Relaxed point defects in GeInS (P-3m1)

Each is one defect in a periodic cell, named by the atoms that it adds and removes. Nearby atoms may have rearranged, and its site needn't be the most stable one. Unless it was free, the lattice is the bulk crystal's, which may come from another functional.

One interstitial In atom (Ge18In19S18, charge +2, atomic moments summing to 0.7 μB), relaxed in r2SCAN+rVV10:
55
Lattice="-11.7729 0 0 -5.8864 -10.1956 0 -5.8864 3.3985 11.3539" pbc="T T T"
Ge -13.732 -7.925 0.314
Ge -9.788 -1.097 0.336
Ge -5.902 -1.1 0.332
Ge -9.807 -7.899 0.398
Ge -5.881 -7.908 0.405
Ge -7.845 -4.499 0.421
Ge -11.752 -4.504 0.472
Ge -3.939 -4.511 0.466
Ge -1.959 -1.075 0.474
In -13.745 -7.882 2.883
In -9.874 -1.189 2.908
In -5.839 -1.194 2.903
In -17.725 -7.919 3.032
In -9.754 -7.909 3.026
In -15.718 -4.558 3.087
In -7.862 -4.605 3.052
In -11.773 -4.548 3.092
In -13.745 -1.146 3.091
S -5.928 1.09 4.045
S -7.855 -2.235 4.091
S -9.773 1.085 4.065
S -17.681 -5.705 4.207
S -13.745 -5.731 4.165
S -9.819 -5.702 4.218
S -15.736 -2.282 4.18
S -11.753 -2.273 4.185
S -13.744 1.116 4.205
In -7.846 0.032 5.661
S -17.621 -7.86 7.147
S -9.829 -7.863 7.14
S -15.672 -4.434 7.116
S -11.767 -4.439 7.106
S -13.724 -1.064 7.119
S -13.725 -7.906 7.236
S -7.834 -4.416 7.157
S -9.767 -1.033 7.278
S -5.923 -1.029 7.258
In -17.633 -5.585 8.237
In -9.812 -5.588 8.232
In -13.726 1.199 8.234
In -13.722 -5.535 8.275
In -15.632 -2.221 8.293
In -11.827 -2.23 8.299
In -7.838 -2.263 8.434
In -9.857 1.248 8.424
In -5.818 1.245 8.42
Ge -21.605 -5.631 10.851
Ge -17.637 -5.63 10.856
Ge -13.735 -5.635 10.906
Ge -15.7 -2.225 10.92
Ge -11.774 -2.234 10.926
Ge -13.737 1.137 10.851
Ge -19.618 -2.215 11.003
Ge -17.679 1.16 10.993
Ge -9.792 1.157 10.995

One interstitial Ge atom (Ge19In18S18, charge +4), loosely relaxed in r2SCAN+rVV10:
55
Lattice="-11.7729 0 0 -5.8864 -10.1956 0 -5.8864 3.3985 11.3539" pbc="T T T"
Ge -9.684 -7.932 0.291
Ge -1.917 -1.04 0.265
Ge -13.665 -7.854 0.427
Ge -11.743 -4.538 0.412
Ge -7.815 -4.456 0.419
Ge -3.798 -4.537 0.422
Ge -9.796 -1.086 0.433
Ge -5.901 -1.149 0.441
Ge -7.473 -8.842 1.584
In -13.766 -7.929 3.033
In -15.626 -4.621 3.021
In -11.78 -4.596 3.023
In -7.874 -4.55 3.017
In -9.814 -1.177 3.037
In -5.94 -1.217 3.043
In -9.835 -7.981 3.125
In -13.737 -1.209 3.126
S -9.798 -5.732 4.128
S -15.711 -2.34 4.109
S -11.775 -2.323 4.135
S -5.902 1.07 4.101
S -13.707 -5.718 4.231
S -17.655 -5.606 4.15
S -7.884 -2.332 4.187
S -9.686 1.007 4.285
S -13.91 0.952 4.493
In -17.657 -7.98 4.675
S -13.692 -7.975 7.048
S -15.75 -4.39 7.024
S -11.613 -4.354 7.043
S -9.803 -7.824 7.145
S -7.779 -4.483 7.115
S -9.757 -1.049 7.136
S -5.807 -1.04 7.147
S -13.696 -1.066 7.167
S -17.616 -7.862 7.268
In -13.675 -5.581 7.633
In -9.739 -5.577 8.241
In -7.782 -2.209 8.196
In -17.606 -5.5 8.323
In -15.652 -2.203 8.276
In -11.718 -2.148 8.264
In -9.685 1.144 8.326
In -13.807 1.167 8.297
In -5.84 1.2 8.28
Ge -13.755 -5.693 10.343
Ge -19.551 -2.249 10.812
Ge -21.462 -5.659 10.87
Ge -15.628 -2.214 10.913
Ge -11.724 -2.101 10.907
Ge -17.6 1.141 10.917
Ge -9.832 1.143 10.949
Ge -13.752 1.186 10.896
Ge -17.631 -5.694 10.957
Ge -11.726 -4.477 11.232

One interstitial Ge atom (Ge19In18S18, charge -2), loosely relaxed in r2SCAN+rVV10:
55
Lattice="-11.7729 0 0 -5.8864 -10.1956 0 -5.8864 3.3985 11.3539" pbc="T T T"
Ge -5.968 -7.905 0.333
Ge -7.897 -4.492 0.427
Ge -3.991 -4.518 0.364
Ge -9.82 -1.076 0.382
Ge -1.925 -1.086 0.401
Ge -5.87 -1.032 0.386
Ge -13.81 -7.946 0.491
Ge -11.812 -4.567 0.464
Ge -9.796 -8.024 0.575
In -17.895 -7.938 2.942
In -15.727 -4.676 2.948
In -7.87 -4.479 3.04
In -5.737 -1.104 3.018
In -13.791 -1.049 3.03
In -9.877 -1.011 2.99
In -13.412 -8.02 3.086
In -11.826 -4.538 3.088
In -10.447 -7.828 3.194
S -15.632 -2.462 4.048
S -10.075 1.209 4.048
S -17.722 -5.688 4.109
S -13.804 -5.687 4.145
S -11.813 -2.213 4.092
S -7.845 -2.14 4.08
S -2.154 1.203 4.066
S -9.808 -5.509 4.234
S -5.022 0.452 4.876
Ge -7.401 0.473 5.192
S -11.701 -4.367 7.04
S -13.614 -7.994 7.063
S -15.669 -4.46 7.132
S -17.621 -7.855 7.164
S -9.791 -7.829 7.236
S -7.819 -4.46 7.16
S -9.809 -1.063 7.169
S -13.811 -1.04 7.169
S -5.899 -1.196 7.365
In -13.633 -5.606 8.149
In -17.616 -5.589 8.298
In -9.819 -5.539 8.274
In -11.818 -2.157 8.253
In -13.696 1.212 8.317
In -9.776 1.19 8.292
In -15.652 -2.29 8.419
In -7.914 -2.263 8.382
In -5.8 1.128 8.373
Ge -13.789 -5.658 10.78
Ge -21.643 -5.6 10.873
Ge -17.691 -5.545 10.902
Ge -11.848 -2.229 10.862
Ge -13.73 1.178 10.938
Ge -9.791 1.181 10.923
Ge -19.684 -2.29 10.964
Ge -15.729 -2.346 11.027
Ge -17.655 1.097 10.962

One interstitial Ge atom (Ge19In18S18, charge -4), loosely relaxed in r2SCAN+rVV10:
55
Lattice="-11.7729 0 0 -5.8864 -10.1956 0 -5.8864 3.3985 11.3539" pbc="T T T"
Ge -5.901 -7.834 0.308
Ge -3.971 -4.563 0.285
Ge -5.858 -1.043 0.338
Ge -13.825 -7.965 0.416
Ge -9.788 -1.071 0.38
Ge -1.909 -1.08 0.393
Ge -11.758 -4.584 0.524
Ge -9.823 -7.988 0.573
Ge -7.738 -4.54 0.657
In -17.856 -7.871 2.92
In -15.875 -4.71 2.871
In -13.441 -8.067 3.013
In -13.787 -1.079 3.016
In -9.876 -1.011 2.987
In -5.726 -1.033 2.96
In -10.526 -7.9 3.15
In -11.885 -4.622 3.161
In -8.289 -4.359 3.321
S -15.941 -8.969 4.038
S -15.657 -2.497 3.973
S -2.099 1.191 3.991
S -13.948 -5.749 4.071
S -17.841 -5.649 4.092
S -11.811 -2.242 4.09
S -7.791 -1.837 4.192
S -10.151 -5.819 4.495
S -4.934 0.442 4.845
Ge -7.346 0.489 5.148
S -11.764 -4.462 6.923
S -7.832 -4.441 7.11
S -9.689 -0.988 7.059
S -17.627 -7.87 7.189
S -13.593 -7.862 7.179
S -15.657 -4.416 7.174
S -13.764 -1.059 7.156
S -9.756 -7.912 7.255
S -5.834 -1.177 7.374
In -11.684 -2.223 8.104
In -9.859 -5.567 8.176
In -17.627 -5.574 8.266
In -13.647 -5.548 8.27
In -7.887 -2.237 8.347
In -9.733 1.22 8.283
In -13.67 1.15 8.383
In -5.81 1.139 8.404
In -15.591 -2.255 8.493
Ge -11.829 -2.198 10.702
Ge -21.653 -5.619 10.785
Ge -13.76 -5.604 10.874
Ge -17.68 -5.548 10.869
Ge -19.62 -2.283 10.932
Ge -9.764 1.166 10.908
Ge -17.633 1.082 11
Ge -13.723 1.08 11.001
Ge -15.612 -2.269 11.111

One interstitial Ge atom (Ge19In18S18, charge +3, atomic moments summing to 0.6 μB), loosely relaxed in r2SCAN+rVV10:
55
Lattice="-11.7729 0 0 -5.8864 -10.1956 0 -5.8864 3.3985 11.3539" pbc="T T T"
Ge -1.907 -1.054 0.336
Ge -13.665 -7.872 0.406
Ge -9.698 -7.904 0.355
Ge -11.74 -4.521 0.404
Ge -7.814 -4.483 0.411
Ge -3.822 -4.533 0.409
Ge -9.79 -1.087 0.419
Ge -5.881 -1.139 0.43
Ge -7.415 -8.787 1.623
In -13.783 -7.94 3.014
In -15.649 -4.632 3.01
In -11.785 -4.589 3.019
In -7.887 -4.57 3.012
In -9.838 -1.186 3.025
In -5.931 -1.214 3.036
In -9.884 -7.964 3.118
In -13.743 -1.237 3.107
S -15.725 -2.363 4.122
S -5.945 1.059 4.118
S -13.721 -5.725 4.205
S -9.818 -5.716 4.155
S -17.67 -5.621 4.165
S -11.776 -2.335 4.16
S -7.891 -2.335 4.155
S -9.72 1.008 4.263
S -13.968 0.931 4.495
In -17.713 -8.006 4.656
S -13.681 -7.937 7.049
S -15.717 -4.397 7.029
S -9.777 -7.843 7.123
S -7.752 -4.458 7.1
S -11.617 -4.366 7.053
S -13.69 -1.067 7.149
S -9.736 -1.032 7.125
S -5.812 -1.039 7.131
S -17.617 -7.866 7.257
In -13.663 -5.572 7.754
In -9.711 -5.586 8.208
In -7.777 -2.199 8.211
In -11.702 -2.143 8.243
In -17.59 -5.499 8.311
In -15.651 -2.195 8.262
In -13.795 1.153 8.306
In -9.67 1.16 8.321
In -5.832 1.204 8.264
Ge -13.742 -5.679 10.425
Ge -21.451 -5.67 10.822
Ge -19.557 -2.246 10.828
Ge -17.609 -5.68 10.942
Ge -15.64 -2.214 10.889
Ge -11.726 -2.113 10.858
Ge -17.601 1.155 10.894
Ge -13.735 1.172 10.91
Ge -9.804 1.154 10.941
Ge -11.687 -4.472 11.305

One interstitial Ge atom (Ge19In18S18, charge -1, atomic moments summing to 0.5 μB), loosely relaxed in r2SCAN+rVV10:
55
Lattice="-11.7729 0 0 -5.8864 -10.1956 0 -5.8864 3.3985 11.3539" pbc="T T T"
Ge -5.962 -7.882 0.344
Ge -11.814 -4.533 0.443
Ge -7.887 -4.478 0.431
Ge -3.981 -4.512 0.374
Ge -9.812 -1.064 0.406
Ge -1.952 -1.086 0.435
Ge -5.874 -1.046 0.388
Ge -9.857 -7.955 0.493
Ge -13.805 -7.909 0.473
In -17.844 -7.915 2.941
In -15.708 -4.686 2.963
In -5.73 -1.152 3.015
In -9.87 -1.063 3.015
In -13.559 -8.09 3.089
In -10.194 -7.926 3.143
In -11.828 -4.572 3.064
In -7.871 -4.5 3.053
In -13.771 -1.117 3.064
S -17.711 -5.689 4.131
S -13.781 -5.738 4.136
S -15.633 -2.485 4.093
S -11.793 -2.277 4.123
S -7.831 -2.161 4.116
S -13.842 1.163 4.079
S -10.06 1.177 4.068
S -9.827 -5.608 4.19
S -5 0.487 4.815
Ge -7.361 0.465 5.213
S -13.633 -7.939 7.086
S -15.69 -4.445 7.139
S -11.752 -4.394 7.101
S -7.844 -4.448 7.146
S -13.799 -1.025 7.147
S -17.634 -7.843 7.159
S -9.803 -7.815 7.223
S -9.823 -1.054 7.158
S -5.913 -1.124 7.322
In -13.697 -5.586 8.219
In -17.646 -5.579 8.28
In -9.824 -5.541 8.289
In -11.827 -2.153 8.253
In -7.913 -2.241 8.347
In -13.711 1.221 8.302
In -9.787 1.2 8.28
In -15.665 -2.245 8.368
In -5.815 1.178 8.387
Ge -21.641 -5.595 10.889
Ge -17.725 -5.573 10.889
Ge -13.803 -5.646 10.856
Ge -19.675 -2.262 10.934
Ge -11.841 -2.212 10.864
Ge -13.738 1.186 10.927
Ge -9.797 1.18 10.914
Ge -15.727 -2.279 10.983
Ge -17.661 1.144 10.977

One interstitial S atom (Ge18In18S19, charge +2), loosely relaxed in r2SCAN+rVV10:
55
Lattice="-11.7729 0 0 -5.8864 -10.1956 0 -5.8864 3.3985 11.3539" pbc="T T T"
Ge -9.815 -7.938 0.359
Ge -7.838 -4.606 0.373
Ge -11.726 -4.543 0.435
Ge -3.858 -4.54 0.429
Ge -1.913 -1.136 0.414
Ge -13.626 -7.858 0.532
Ge -9.737 -1.336 0.504
Ge -5.837 -1.168 0.452
S -17.177 -8.666 1.597
In -9.719 -7.986 2.98
In -15.626 -4.608 3.035
In -7.828 -4.646 2.987
In -13.66 -1.163 3.027
In -13.614 -7.994 3.146
In -11.72 -4.601 3.054
In -9.74 -1.269 3.128
In -5.833 -1.218 3.067
S -15.618 -2.347 4.123
S -9.76 -5.765 4.15
S -13.685 -5.72 4.204
S -17.612 -5.603 4.242
S -7.762 -2.431 4.172
S -11.751 -2.344 4.189
S -5.74 1.048 4.165
In -17.502 -8.04 4.267
S -13.804 1.001 4.309
S -9.49 0.896 4.422
S -15.85 -4.428 7.022
S -13.727 -7.954 7.063
S -17.639 -7.892 7.132
S -9.777 -1.087 7.12
S -5.919 -1.059 7.136
S -13.811 -1.014 7.076
S -11.834 -4.454 7.205
S -9.839 -7.729 7.338
S -8.016 -4.533 7.341
In -13.903 -5.656 7.997
In -11.824 -2.111 8.126
In -15.73 -2.208 8.216
In -17.707 -5.594 8.283
In -7.846 -2.214 8.29
In -9.756 1.137 8.277
In -13.767 1.186 8.291
In -5.897 1.174 8.289
In -10.005 -5.532 8.568
Ge -13.991 -5.847 10.589
Ge -11.696 -2.075 10.723
Ge -15.696 -2.288 10.832
Ge -17.676 -5.721 10.906
Ge -19.575 -2.257 10.901
Ge -17.633 1.114 10.904
Ge -13.641 1.075 10.897
Ge -9.773 1.126 10.897
Ge -12.141 -4.4 11.095
Ge -21.446 -5.783 11.316

One interstitial S atom (Ge18In18S19, charge +4), relaxed in r2SCAN+rVV10:
55
Lattice="-11.7729 0 0 -5.8864 -10.1956 0 -5.8864 3.3985 11.3539" pbc="T T T"
Ge -9.992 -0.995 0.05
Ge -9.861 -7.89 0.436
Ge -5.898 -7.846 0.385
Ge -3.981 -4.466 0.433
Ge -2.008 -1.146 0.427
Ge -13.815 -7.926 0.476
Ge -11.815 -4.46 0.462
Ge -7.946 -4.472 0.463
Ge -5.959 -1.075 0.46
S -10.723 -0.537 2.082
In -17.54 -8.145 3.032
In -13.807 -8.023 3.129
In -9.822 -7.986 3.084
In -15.745 -4.569 3.082
In -7.891 -4.598 3.095
In -11.787 -4.514 3.111
In -13.627 -1.224 3.066
In -5.908 -1.162 3.088
S -17.696 -5.781 4.073
S -13.762 -5.707 4.11
S -15.707 -2.297 4.114
S -13.712 1.065 4.086
S -9.852 -5.725 4.172
S -5.904 1.09 4.171
S -7.749 -2.389 4.288
In -9.889 -1.132 4.359
S -15.67 -8.798 4.614
S -12.04 -2.49 4.562
S -7.757 -4.444 7.045
S -17.708 -7.866 7.146
S -9.798 -7.875 7.087
S -13.747 -7.844 7.104
S -11.81 -4.474 7.141
S -5.879 -1.139 7.052
S -13.741 -1.036 7.148
S -15.661 -4.498 7.162
S -9.788 -1.105 7.201
In -9.754 -5.561 8.046
In -5.903 1.142 8.075
In -17.647 -5.61 8.227
In -15.694 -2.214 8.201
In -11.829 -2.226 8.236
In -9.827 1.243 8.199
In -13.716 -5.634 8.279
In -7.766 -2.258 8.272
In -13.765 1.21 8.268
Ge -21.574 -5.518 10.637
Ge -17.755 1.058 10.672
Ge -15.713 -2.272 10.85
Ge -9.836 1.144 10.834
Ge -17.675 -5.662 10.866
Ge -13.72 -5.69 10.928
Ge -19.616 -2.287 10.911
Ge -11.804 -2.216 10.868
Ge -13.757 1.145 10.896

One interstitial S atom (Ge18In18S19, charge -2), loosely relaxed in r2SCAN+rVV10:
55
Lattice="-11.7729 0 0 -5.8864 -10.1956 0 -5.8864 3.3985 11.3539" pbc="T T T"
Ge -7.779 -4.492 0.295
Ge -3.949 -4.505 0.308
Ge -5.867 -1.168 0.304
Ge -13.714 -7.937 0.397
Ge -9.758 -7.923 0.398
Ge -11.745 -4.494 0.405
Ge -9.68 -1.164 0.485
Ge -2.067 -1.177 0.477
Ge -5.833 -7.769 0.615
S -11.771 0.094 2.118
In -15.719 -4.571 2.941
In -7.821 -4.568 2.928
In -5.881 -1.217 2.939
In -13.734 -7.99 3.014
In -9.797 -7.984 3.016
In -11.766 -4.578 3.016
In -13.704 -1.164 3.168
In -9.848 -1.15 3.181
In -17.649 -8.026 3.428
S -13.758 -5.708 4.088
S -9.776 -5.702 4.088
S -7.784 -2.362 4.146
S -5.879 1.04 4.083
S -17.662 -5.62 4.206
S -15.763 -2.365 4.162
S -11.775 -2.486 4.327
S -13.941 1.125 4.414
S -9.594 1.135 4.422
S -17.622 -7.809 7.044
S -13.753 -1.09 7.06
S -9.712 -1.101 7.062
S -13.661 -7.819 7.191
S -9.823 -7.824 7.193
S -15.635 -4.465 7.185
S -11.734 -4.508 7.197
S -7.832 -4.47 7.197
S -5.854 -1.013 7.202
In -13.692 1.188 8.139
In -9.783 1.179 8.137
In -11.734 -2.174 8.155
In -17.615 -5.588 8.283
In -15.675 -2.2 8.293
In -7.795 -2.207 8.308
In -13.687 -5.595 8.41
In -9.788 -5.6 8.405
In -5.857 1.23 8.406
Ge -11.76 -2.27 10.74
Ge -9.806 1.141 10.736
Ge -13.714 1.151 10.738
Ge -17.621 -5.656 10.903
Ge -19.601 -2.251 10.926
Ge -15.672 -2.246 10.91
Ge -21.617 -5.65 11.012
Ge -13.631 -5.646 11.019
Ge -17.643 1.213 11.02

One interstitial S atom (Ge18In18S19, charge -4), loosely relaxed in r2SCAN+rVV10:
55
Lattice="-11.7729 0 0 -5.8864 -10.1956 0 -5.8864 3.3985 11.3539" pbc="T T T"
Ge -6.084 -7.937 0.215
Ge -7.804 -4.564 0.209
Ge -3.919 -4.356 0.16
Ge -9.586 -8.222 0.288
Ge -13.795 -7.912 0.33
Ge -5.768 -1.13 0.287
Ge -11.566 -5.054 0.409
Ge -9.839 -1.249 0.392
Ge -13.387 -2.491 1.337
S -12.76 -0.407 2.045
In -7.842 -4.453 2.842
In -15.572 -4.361 2.799
In -17.732 -7.813 2.878
In -13.737 -7.812 2.931
In -9.751 -7.836 2.897
In -5.876 -1.038 2.898
In -11.855 -4.186 2.978
In -10.055 -1.08 3.005
S -15.731 -8.955 4.011
S -11.755 -8.971 4.014
S -9.819 -5.551 3.957
S -17.604 -5.481 3.954
S -7.844 -2.203 3.968
S -13.757 -5.594 4.076
S -15.75 -2.168 4.175
In -13.585 -0.831 4.361
S -19.642 -8.499 4.502
S -11.495 -2.225 4.74
S -15.804 -4.488 6.922
S -13.71 -7.9 7.076
S -17.635 -7.817 7.134
S -11.795 -4.554 7.126
S -7.931 -4.559 7.125
S -5.902 -1.081 7.099
S -13.739 -0.999 7.092
S -9.793 -0.984 7.068
S -9.92 -7.922 7.235
In -15.735 -2.296 8.144
In -11.702 -2.241 8.107
In -17.665 -5.56 8.248
In -7.883 -2.243 8.179
In -13.872 -5.589 8.3
In -13.717 1.294 8.255
In -9.884 -5.65 8.353
In -6.017 1.138 8.398
In -9.78 1.214 8.362
Ge -15.51 -2.575 10.719
Ge -11.704 -2.259 10.716
Ge -19.596 -2.251 10.78
Ge -13.692 -6.339 10.852
Ge -17.66 -5.618 10.874
Ge -13.686 1.157 10.853
Ge -21.682 -5.723 10.968
Ge -17.531 0.674 10.961
Ge -9.405 1.494 10.977

One interstitial S atom (Ge18In18S19, charge -3, atomic moments summing to 0.6 μB), loosely relaxed in r2SCAN+rVV10:
55
Lattice="-11.7729 0 0 -5.8864 -10.1956 0 -5.8864 3.3985 11.3539" pbc="T T T"
Ge -6.077 -7.957 0.234
Ge -3.968 -4.384 0.219
Ge -11.533 -4.774 0.306
Ge -7.79 -4.538 0.264
Ge -9.825 -1.193 0.32
Ge -5.831 -1.077 0.326
Ge -9.625 -8.181 0.372
Ge -13.777 -7.886 0.363
Ge -13.49 -2.46 1.174
S -12.9 -0.414 1.985
In -15.678 -4.446 2.845
In -17.772 -7.88 2.895
In -7.86 -4.489 2.895
In -11.886 -4.379 2.897
In -10.007 -1.142 2.929
In -5.909 -1.084 2.941
In -13.776 -7.912 2.974
In -9.751 -7.938 2.994
S -17.653 -5.578 4.016
S -13.778 -5.639 4.046
S -9.851 -5.618 3.963
S -7.881 -2.234 4.005
S -9.896 1.143 4.014
S -15.782 -2.244 4.139
S -5.907 1.167 4.083
In -13.603 -0.931 4.323
S -19.623 -8.569 4.549
S -11.495 -2.432 4.491
S -13.683 -7.81 7.047
S -15.76 -4.447 6.953
S -11.743 -4.508 7.112
S -7.878 -4.476 7.142
S -5.857 -1.084 7.095
S -13.693 -1.03 7.054
S -9.833 -7.856 7.18
S -17.552 -7.818 7.191
S -9.738 -0.96 7.16
In -15.68 -2.264 8.2
In -11.682 -2.226 8.154
In -5.941 1.184 8.235
In -13.682 1.259 8.22
In -9.83 -5.6 8.325
In -17.625 -5.527 8.257
In -13.811 -5.498 8.328
In -7.81 -2.201 8.262
In -9.665 1.286 8.348
Ge -15.506 -2.538 10.809
Ge -11.734 -2.283 10.755
Ge -17.602 0.902 10.817
Ge -13.688 1.154 10.821
Ge -13.738 -6.28 10.882
Ge -21.652 -5.663 10.936
Ge -17.658 -5.579 10.88
Ge -19.592 -2.203 10.886
Ge -9.53 1.473 10.974

In in place of one Ge atom (Ge17In19S18, charge +1), relaxed in r2SCAN+rVV10:
54
Lattice="-11.7729 0 0 -5.8864 -10.1956 0 -5.8864 3.3985 11.3539" pbc="T T T"
Ge -11.765 -4.53 0.446
Ge -3.958 -4.501 0.446
Ge -5.909 -1.116 0.448
Ge -13.775 -7.87 0.487
Ge -9.785 -7.904 0.465
Ge -7.836 -4.541 0.453
Ge -9.859 -1.132 0.483
Ge -2.012 -1.138 0.45
In -5.943 -7.915 0.564
In -13.784 -8.002 3.115
In -9.802 -8.001 3.092
In -15.752 -4.601 3.066
In -11.794 -4.586 3.06
In -7.845 -4.61 3.079
In -13.772 -1.166 3.072
In -9.83 -1.171 3.109
In -5.902 -1.193 3.062
In -17.689 -7.999 3.289
S -13.763 -5.722 4.167
S -9.834 -5.729 4.173
S -15.725 -2.338 4.17
S -11.808 -2.327 4.168
S -7.864 -2.34 4.164
S -5.905 1.067 4.163
S -17.682 -5.675 4.294
S -13.817 1.021 4.304
S -9.787 1.028 4.308
S -13.704 -7.888 7.13
S -9.805 -7.883 7.143
S -15.687 -4.437 7.136
S -7.81 -4.432 7.143
S -13.727 -1.053 7.139
S -9.769 -1.051 7.134
S -17.644 -7.855 7.189
S -11.757 -4.455 7.153
S -5.861 -1.07 7.184
In -13.742 -5.624 8.203
In -9.778 -5.606 8.176
In -11.747 -2.167 8.23
In -17.634 -5.582 8.268
In -15.664 -2.201 8.286
In -7.837 -2.193 8.288
In -13.73 1.188 8.277
In -9.78 1.192 8.278
In -5.872 1.19 8.287
Ge -21.389 -5.787 10.781
Ge -13.79 -5.782 10.794
Ge -11.719 -2.209 10.818
Ge -17.63 -5.676 10.896
Ge -15.672 -2.267 10.903
Ge -19.622 -2.237 10.906
Ge -17.678 1.122 10.906
Ge -13.718 1.116 10.901
Ge -9.818 1.123 10.897

In in place of one Ge atom (Ge17In19S18, charge +3), relaxed in r2SCAN+rVV10:
54
Lattice="-11.7729 0 0 -5.8864 -10.1956 0 -5.8864 3.3985 11.3539" pbc="T T T"
In -5.977 -7.824 0.057
Ge -9.838 -7.862 0.431
Ge -11.756 -4.532 0.382
Ge -7.911 -4.502 0.403
Ge -3.859 -4.462 0.398
Ge -1.977 -1.187 0.434
Ge -5.91 -1.112 0.431
Ge -13.738 -7.822 0.458
Ge -9.895 -1.158 0.465
In -9.856 -7.957 3.045
In -15.635 -4.578 3
In -11.781 -4.588 3.016
In -7.944 -4.584 3.01
In -13.746 -1.237 3.044
In -13.731 -7.934 3.07
In -9.863 -1.242 3.078
In -5.91 -1.197 3.051
S -17.673 -5.636 4.061
S -15.725 -2.351 4.144
S -7.874 -2.349 4.143
S -5.914 1.069 4.142
S -13.728 -5.702 4.184
S -9.846 -5.729 4.179
S -11.812 -2.359 4.19
S -9.707 0.994 4.221
S -13.921 0.963 4.263
In -17.706 -8.016 4.543
S -13.707 -7.877 7.064
S -9.785 -7.857 7.083
S -15.676 -4.488 7.061
S -7.815 -4.483 7.064
S -13.71 -1.073 7.084
S -9.757 -1.066 7.073
S -5.849 -1.067 7.065
S -17.65 -7.897 7.167
S -11.753 -4.459 7.206
In -13.746 -5.645 8.2
In -9.758 -5.617 8.202
In -17.633 -5.538 8.221
In -15.676 -2.228 8.169
In -7.8 -2.221 8.166
In -11.728 -2.146 8.199
In -9.7 1.14 8.241
In -5.861 1.182 8.179
In -13.808 1.131 8.253
Ge -21.329 -5.81 10.833
Ge -13.901 -5.835 10.828
Ge -15.685 -2.266 10.79
Ge -19.592 -2.238 10.788
Ge -11.709 -1.985 10.808
Ge -17.669 1.11 10.806
Ge -17.645 -5.686 10.851
Ge -13.731 1.155 10.869
Ge -9.818 1.158 10.853

In in place of one Ge atom (Ge17In19S18, charge +2, atomic moments summing to 0.7 μB), relaxed in r2SCAN+rVV10:
54
Lattice="-11.7729 0 0 -5.8864 -10.1956 0 -5.8864 3.3985 11.3539" pbc="T T T"
In -5.917 -7.859 0.044
Ge -13.713 -7.855 0.417
Ge -9.838 -7.895 0.414
Ge -11.745 -4.534 0.363
Ge -7.881 -4.499 0.383
Ge -3.857 -4.467 0.375
Ge -9.863 -1.157 0.425
Ge -1.975 -1.188 0.408
Ge -5.911 -1.119 0.401
In -9.853 -7.954 3.023
In -13.729 -7.936 3.025
In -15.631 -4.57 2.975
In -11.782 -4.589 2.992
In -7.93 -4.582 2.986
In -13.739 -1.24 3.017
In -9.862 -1.224 3.034
In -5.914 -1.198 3.019
S -17.661 -5.635 4.062
S -15.723 -2.342 4.129
S -7.882 -2.343 4.122
S -5.913 1.066 4.122
S -13.732 -5.708 4.163
S -9.838 -5.721 4.16
S -11.798 -2.358 4.169
S -9.703 1.003 4.216
S -13.921 0.959 4.255
In -17.706 -8.014 4.553
S -13.719 -7.865 7.087
S -9.792 -7.862 7.093
S -15.676 -4.496 7.077
S -7.82 -4.48 7.076
S -13.718 -1.077 7.101
S -9.766 -1.072 7.087
S -5.852 -1.068 7.086
S -17.654 -7.889 7.175
S -11.76 -4.456 7.209
In -13.747 -5.637 8.248
In -9.762 -5.618 8.224
In -15.681 -2.237 8.197
In -11.737 -2.152 8.233
In -7.806 -2.221 8.192
In -5.871 1.186 8.202
In -17.639 -5.531 8.253
In -13.812 1.13 8.274
In -9.708 1.135 8.259
Ge -21.389 -5.768 10.844
Ge -15.676 -2.274 10.818
Ge -19.596 -2.24 10.811
Ge -11.724 -2.017 10.837
Ge -17.672 1.121 10.825
Ge -13.884 -5.797 10.872
Ge -17.658 -5.665 10.877
Ge -13.757 1.151 10.887
Ge -9.827 1.162 10.867

In in place of one S atom (Ge18In19S17, charge +1), relaxed in r2SCAN+rVV10:
54
Lattice="-11.7729 0 0 -5.8864 -10.1956 0 -5.8864 3.3985 11.3539" pbc="T T T"
Ge -5.906 -7.935 0.342
Ge -13.77 -7.958 0.362
Ge -3.944 -4.575 0.354
Ge -11.825 -4.548 0.445
Ge -7.88 -4.521 0.41
Ge -2.007 -1.157 0.447
Ge -9.838 -1.149 0.433
Ge -9.826 -7.928 0.459
Ge -5.943 -1.266 0.599
In -17.754 -8.022 2.908
In -15.737 -4.553 2.946
In -13.749 -8.016 2.974
In -7.971 -4.536 3.016
In -9.843 -7.99 3.097
In -11.849 -4.607 3.073
In -9.858 -1.262 3.054
In -13.793 -1.194 3.08
In -5.949 -1.223 3.208
S -17.727 -5.735 4.033
S -9.877 1.082 4.1
S -13.87 -5.79 4.175
S -9.878 -5.72 4.186
S -15.719 -2.389 4.231
S -11.833 -2.353 4.191
S -13.73 1.083 4.212
S -5.945 1.091 4.217
S -7.945 -2.362 4.279
In -16.08 -6.931 5.925
S -9.668 -7.931 7.215
S -11.789 -4.548 7.161
S -7.775 -4.538 7.217
S -9.834 -1.061 7.192
S -13.705 -1.044 7.185
S -5.858 -1.045 7.16
S -15.71 -4.441 7.324
S -13.85 -7.953 7.367
In -13.368 1.254 8.243
In -9.794 -5.667 8.268
In -11.785 -2.272 8.253
In -7.831 -2.189 8.252
In -15.661 -2.097 8.344
In -5.808 1.178 8.321
In -13.714 -5.635 8.382
In -10.229 1.184 8.351
In -17.668 -5.629 8.487
Ge -21.62 -5.702 10.884
Ge -19.63 -2.29 10.868
Ge -11.825 -2.27 10.877
Ge -17.695 1.123 10.944
Ge -13.769 1.137 10.891
Ge -13.776 -5.689 10.964
Ge -15.741 -2.262 10.953
Ge -9.868 1.122 10.958
Ge -17.666 -5.796 11.113
